Relaxed surfaces of Sr5S18Ca10Si4Li2 (R-3m)

Miller indices refer to the conventional cell with roughly a = 4.1 Å, c = 189.8 Å. A slab's termination, or an adsorbate's site, needn't be the most stable one. Unless it was free, the lattice is the bulk crystal's, which may come from another functional.

A (0001) slab (10 Ca, 2 Li, 18 S, 4 Si and 5 Sr atoms), relaxed in r2SCAN+rVV10:
39
Lattice="4.0654 0 0 -2.0327 3.5208 0 0 0 76.608" pbc="T T F"
Li 0 0 7.883
S 2.033 1.174 8.171
Si 2.033 1.174 10.329
Si 0 0 11.081
S 0 0 13.226
Ca 2.033 1.174 14.709
S 0 2.347 16.342
Ca 0 0 17.965
S 2.033 1.174 19.588
Ca 0 2.347 21.211
S 0 0 22.828
Sr 2.033 1.174 24.629
S 0 2.347 26.43
Ca 0 0 28.048
S 2.033 1.174 29.665
Sr 0 2.347 31.466
S 0 0 33.268
Ca 2.033 1.174 34.885
S 0 2.347 36.502
Sr 0 0 38.304
S 2.033 1.174 40.106
Ca 0 2.347 41.723
S 0 0 43.34
Sr 2.033 1.174 45.142
S 0 2.347 46.943
Ca 0 0 48.56
S 2.033 1.174 50.178
Sr 0 2.347 51.979
S 0 0 53.78
Ca 2.033 1.174 55.397
S 0 2.347 57.02
Ca 0 0 58.643
S 2.033 1.174 60.266
Ca 0 2.347 61.899
S 0 0 63.382
Si 0 0 65.527
Si 0 2.347 66.279
S 0 2.347 68.437
Li 0 0 68.725
